Relaxed structures: P2/c InTaO4(010) on Pca21 HfO2(100)

1 cell of InTaO4(010) on 1 of HfO2(100), with [100] along [010]; the film is strained by +3.9% and −2.6% in the plane and −0.9% along its normal. The learned potential PET-MAD placed the film on the substrate, for up to three pairs of terminations. DFT then relaxed up to 6 Å on each side of the interface, with the rest of the substrate held and the rest of the film rigid, and the same atoms of each slab alone.

The strained slab of P2/c InTaO4(010) alone (8 In, 32 O and 8 Ta atoms), relaxed in r2SCAN+rVV10:
48
Lattice="5.0147 0 0 0 5.0371 0 0 0 34.56" pbc="T T F"
O 2.448 0.912 6.506
O 0.041 4.038 6.507
In 3.752 2.474 7.045
Ta 1.245 4.994 7.589
O 0.164 1.504 8.149
O 2.328 3.448 8.149
O 2.309 0.9 9.264
O 0.185 4.053 9.265
Ta 1.247 2.476 9.761
In 3.754 4.995 10.494
O 4.964 1.707 10.898
O 2.545 3.245 10.897
O 2.546 0.723 12.223
O 4.964 4.232 12.222
In 3.755 2.478 12.599
Ta 1.246 4.997 13.376
O 0.188 1.558 13.843
O 2.306 3.399 13.841
O 2.306 0.881 14.988
O 0.185 4.074 14.985
Ta 1.246 2.479 15.453
In 3.754 4.997 16.231
O 4.965 1.713 16.609
O 2.546 3.242 16.608
O 2.546 0.723 17.953
O 4.964 4.232 17.951
In 3.755 2.478 18.329
Ta 1.246 4.997 19.106
O 0.188 1.558 19.573
O 2.306 3.399 19.571
O 2.306 0.881 20.718
O 0.185 4.074 20.715
Ta 1.246 2.479 21.183
In 3.754 4.997 21.961
O 4.965 1.713 22.339
O 2.546 3.242 22.338
O 2.546 0.729 23.66
O 4.967 4.226 23.657
In 3.755 2.478 24.064
Ta 1.248 4.996 24.793
O 0.187 1.538 25.287
O 2.31 3.421 25.286
O 2.324 0.93 26.415
O 0.167 4.025 26.41
Ta 1.241 2.475 26.962
In 3.751 4.991 27.5
O 0.036 1.516 28.043
O 2.445 3.436 28.044
